Relaxed structures: monolayer WSi2N4 on Ru(10-10)

The learned potential PET-MAD placed the sheet on the contact. DFT then relaxed the sheet and the contact's outer planes.

The sheet on a slab of the contact (N48Ru64Si24W12), relaxed in r2SCAN+rVV10:
148
Lattice="-8.6756 0 0 2.8919 -10.0177 0 0 0 31.4175" pbc="T T F"
Ru -3.796 -9.392 6.973
Ru 0.181 -8.139 6.973
Ru -4.518 -6.887 6.973
Ru -0.542 -5.635 6.973
Ru -5.242 -4.383 6.973
Ru -1.265 -3.131 6.973
Ru -5.964 -1.878 6.973
Ru -1.988 -0.626 6.973
Ru 2.53 -8.765 7.721
Ru -2.169 -7.513 7.721
Ru 1.807 -6.261 7.721
Ru -2.892 -5.009 7.721
Ru 1.084 -3.757 7.721
Ru -3.615 -2.504 7.721
Ru 0.362 -1.252 7.721
Ru -4.338 0 7.721
Ru 0.542 -9.392 9.267
Ru -4.157 -8.139 9.267
Ru -0.181 -6.887 9.267
Ru -4.88 -5.635 9.267
Ru -0.904 -4.383 9.267
Ru -5.603 -3.131 9.267
Ru -1.627 -1.878 9.267
Ru -6.326 -0.626 9.267
Ru -1.807 -8.765 10.067
Ru 2.169 -7.513 10.067
Ru -2.53 -6.261 10.067
Ru 1.446 -5.009 10.067
Ru -3.253 -3.757 10.067
Ru 0.723 -2.504 10.067
Ru -3.976 -1.252 10.067
Ru 0 0 10.067
Ru -3.796 -9.392 11.683
Ru 0.181 -8.139 11.683
Ru -4.518 -6.887 11.683
Ru -0.542 -5.635 11.683
Ru -5.242 -4.383 11.683
Ru -1.265 -3.131 11.683
Ru -5.964 -1.878 11.683
Ru -1.988 -0.626 11.683
Ru 2.53 -8.765 12.489
Ru -2.169 -7.513 12.489
Ru 1.807 -6.261 12.489
Ru -2.892 -5.009 12.489
Ru 1.084 -3.757 12.489
Ru -3.615 -2.504 12.489
Ru 0.362 -1.252 12.489
Ru -4.338 0 12.489
Ru 0.541 -9.397 14.036
Ru -4.176 -8.129 14.016
Ru -0.178 -6.895 14.008
Ru -4.881 -5.637 14.021
Ru -0.897 -4.368 14.012
Ru -5.594 -3.141 14.012
Ru -1.618 -1.871 14.038
Ru -6.334 -0.627 14.006
Ru -2.5 -6.279 14.739
Ru -5.777 -9.974 14.815
Ru -1.852 -8.802 14.759
Ru 2.136 -7.48 14.784
Ru 1.432 -4.987 14.755
Ru -3.229 -3.788 14.767
Ru -7.909 -2.466 14.796
Ru -3.993 -1.293 14.785
N -5.688 -9.48 17.42
N 1.548 -6.971 17.439
N -2.813 -4.439 17.439
N -7.148 -1.964 17.445
N -4.248 -1.929 17.426
N 0.09 -9.461 17.501
N -2.791 -9.449 17.454
N -4.247 -6.956 17.494
N -1.366 -6.949 17.476
N -5.703 -4.459 17.49
N 0.093 -4.462 17.481
N -1.362 -1.955 17.499
Si -4.243 -8.624 17.937
Si 1.538 -8.64 17.941
Si 0.09 -6.13 17.944
Si -4.261 -3.609 17.935
Si -1.356 -3.619 17.949
Si -5.701 -1.107 17.926
Si 0.084 -1.129 17.944
Si -1.349 -8.622 17.96
Si -5.688 -6.125 17.955
Si -2.81 -6.116 17.959
Si -7.141 -3.627 17.96
Si -2.797 -1.11 17.954
N -4.253 -8.636 19.674
N -1.36 -8.624 19.689
N 1.547 -8.63 19.677
N -5.701 -6.127 19.687
N -2.803 -6.112 19.686
N 0.096 -6.132 19.679
N -7.145 -3.617 19.689
N -4.248 -3.61 19.672
N -1.361 -3.629 19.684
N -5.698 -1.116 19.665
N -2.81 -1.12 19.687
N 0.092 -1.113 19.679
W -5.694 -7.796 20.933
W -2.806 -7.792 20.931
W 0.091 -7.797 20.933
W -7.142 -5.291 20.936
W -4.252 -5.286 20.932
W -1.355 -5.292 20.935
W -5.697 -2.783 20.93
W -2.805 -2.786 20.933
W 0.086 -2.786 20.933
W -7.141 -0.282 20.929
W -4.252 -0.281 20.931
W -1.358 -0.282 20.931
N -4.249 -8.631 22.181
N -1.359 -8.629 22.182
N 1.536 -8.632 22.182
N -5.695 -6.125 22.184
N -2.806 -6.124 22.183
N 0.089 -6.128 22.184
N -7.142 -3.619 22.183
N -4.252 -3.619 22.181
N -1.359 -3.622 22.184
N -5.697 -1.116 22.18
N -2.806 -1.116 22.182
N 0.088 -1.116 22.181
Si -4.25 -8.63 23.916
Si -1.359 -8.63 23.916
Si 1.534 -8.63 23.916
Si -5.696 -6.126 23.918
Si -2.805 -6.125 23.917
Si 0.088 -6.126 23.918
Si -7.143 -3.621 23.917
Si -4.251 -3.621 23.916
Si -1.359 -3.621 23.918
Si -5.697 -1.116 23.914
Si -2.805 -1.116 23.916
Si 0.087 -1.117 23.916
N -5.696 -9.465 24.409
N -2.805 -9.465 24.409
N 0.087 -9.464 24.409
N -4.25 -6.961 24.41
N -1.359 -6.96 24.41
N 1.534 -6.961 24.411
N -5.696 -4.456 24.41
N -2.806 -4.455 24.41
N 0.087 -4.456 24.41
N -7.142 -1.951 24.409
N -4.251 -1.951 24.409
N -1.359 -1.951 24.409

The sheet on a slab of the contact (N48Ru80Si24W12), relaxed in r2SCAN+rVV10:
164
Lattice="-8.6756 0 0 2.8919 -10.0177 0 0 0 33.7988" pbc="T T F"
Ru 0.542 -9.392 6.865
Ru -4.157 -8.139 6.865
Ru -0.181 -6.887 6.865
Ru -4.88 -5.635 6.865
Ru -0.904 -4.383 6.865
Ru -5.603 -3.131 6.865
Ru -1.627 -1.878 6.865
Ru -6.326 -0.626 6.865
Ru -1.807 -8.765 7.639
Ru 2.169 -7.513 7.639
Ru -2.53 -6.261 7.639
Ru 1.446 -5.009 7.639
Ru -3.253 -3.757 7.639
Ru 0.723 -2.504 7.639
Ru -3.976 -1.252 7.639
Ru 0 0 7.639
Ru -3.796 -9.392 9.174
Ru 0.181 -8.139 9.174
Ru -4.518 -6.887 9.174
Ru -0.542 -5.635 9.174
Ru -5.242 -4.383 9.174
Ru -1.265 -3.131 9.174
Ru -5.964 -1.878 9.174
Ru -1.988 -0.626 9.174
Ru 2.53 -8.765 9.994
Ru -2.169 -7.513 9.994
Ru 1.807 -6.261 9.994
Ru -2.892 -5.009 9.994
Ru 1.084 -3.757 9.994
Ru -3.615 -2.504 9.994
Ru 0.362 -1.252 9.994
Ru -4.338 0 9.994
Ru 0.542 -9.392 11.556
Ru -4.157 -8.139 11.556
Ru -0.181 -6.887 11.556
Ru -4.88 -5.635 11.556
Ru -0.904 -4.383 11.556
Ru -5.603 -3.131 11.556
Ru -1.627 -1.878 11.556
Ru -6.326 -0.626 11.556
Ru -1.807 -8.765 12.375
Ru 2.169 -7.513 12.375
Ru -2.53 -6.261 12.375
Ru 1.446 -5.009 12.375
Ru -3.253 -3.757 12.375
Ru 0.723 -2.504 12.375
Ru -3.976 -1.252 12.375
Ru 0 0 12.375
Ru -3.796 -9.392 13.939
Ru 0.181 -8.139 13.939
Ru -4.518 -6.887 13.939
Ru -0.542 -5.635 13.939
Ru -5.242 -4.383 13.939
Ru -1.265 -3.131 13.939
Ru -5.964 -1.878 13.939
Ru -1.988 -0.626 13.939
Ru 2.53 -8.765 14.758
Ru -2.169 -7.513 14.758
Ru 1.807 -6.261 14.758
Ru -2.892 -5.009 14.758
Ru 1.084 -3.757 14.758
Ru -3.615 -2.504 14.758
Ru 0.362 -1.252 14.758
Ru -4.338 0 14.758
Ru 0.542 -9.393 16.295
Ru -4.169 -8.138 16.286
Ru -0.18 -6.888 16.282
Ru -4.882 -5.637 16.286
Ru -0.897 -4.374 16.284
Ru -5.599 -3.135 16.283
Ru -1.619 -1.872 16.297
Ru -6.333 -0.628 16.283
Ru -2.52 -6.276 17.045
Ru -5.783 -9.988 17.096
Ru -1.83 -8.79 17.061
Ru 2.149 -7.491 17.07
Ru -7.233 -4.992 17.062
Ru -3.237 -3.777 17.055
Ru -7.929 -2.479 17.09
Ru -3.985 -1.28 17.07
N -5.685 -9.475 19.889
N -2.791 -9.455 19.915
N 0.093 -9.463 19.945
N -4.242 -6.957 19.937
N -1.357 -6.954 19.93
N 1.548 -6.968 19.904
N -5.694 -4.458 19.935
N 0.096 -4.461 19.932
N -2.804 -4.444 19.905
N -7.14 -1.96 19.908
N -1.354 -1.954 19.944
N -4.243 -1.937 19.895
Si -4.24 -8.626 20.396
Si -1.348 -8.626 20.415
Si 1.54 -8.637 20.4
Si -5.684 -6.125 20.408
Si -2.802 -6.12 20.412
Si 0.095 -6.129 20.403
Si -7.136 -3.626 20.411
Si -4.253 -3.613 20.399
Si -1.351 -3.62 20.406
Si -5.694 -1.11 20.391
Si -2.794 -1.113 20.411
Si 0.092 -1.125 20.402
N -4.247 -8.633 22.133
N -1.354 -8.626 22.145
N 1.548 -8.63 22.135
N -5.693 -6.126 22.142
N -2.797 -6.117 22.142
N 0.1 -6.13 22.138
N -7.138 -3.618 22.143
N -4.243 -3.613 22.133
N -1.354 -3.626 22.141
N -5.691 -1.116 22.129
N -2.802 -1.119 22.143
N 0.097 -1.113 22.137
W -5.688 -7.795 23.39
W -2.799 -7.793 23.389
W 0.096 -7.796 23.39
W -7.135 -5.29 23.392
W -4.245 -5.287 23.389
W -1.35 -5.291 23.392
W -5.69 -2.784 23.388
W -2.798 -2.786 23.391
W 0.093 -2.785 23.39
W -7.135 -0.281 23.387
W -4.245 -0.281 23.39
W -1.351 -0.282 23.389
N -4.243 -8.63 24.64
N -1.353 -8.628 24.641
N 1.542 -8.63 24.64
N -5.689 -6.125 24.641
N -2.799 -6.123 24.641
N 0.095 -6.127 24.642
N -7.136 -3.619 24.641
N -4.245 -3.619 24.64
N -1.352 -3.621 24.642
N -5.69 -1.115 24.639
N -2.798 -1.115 24.641
N 0.094 -1.115 24.64
Si -4.244 -8.629 26.374
Si -1.352 -8.629 26.375
Si 1.54 -8.629 26.375
Si -5.689 -6.125 26.375
Si -2.798 -6.124 26.375
Si 0.094 -6.125 26.376
Si -7.136 -3.62 26.375
Si -4.244 -3.62 26.375
Si -1.352 -3.62 26.376
Si -5.69 -1.115 26.374
Si -2.798 -1.115 26.375
Si 0.094 -1.116 26.374
N -5.689 -9.464 26.868
N -2.798 -9.464 26.868
N 0.094 -9.463 26.868
N -4.244 -6.96 26.869
N -1.352 -6.959 26.869
N 1.54 -6.96 26.869
N -5.69 -4.455 26.869
N -2.798 -4.455 26.869
N 0.094 -4.455 26.869
N -7.136 -1.95 26.868
N -4.244 -1.95 26.868
N -1.352 -1.95 26.868
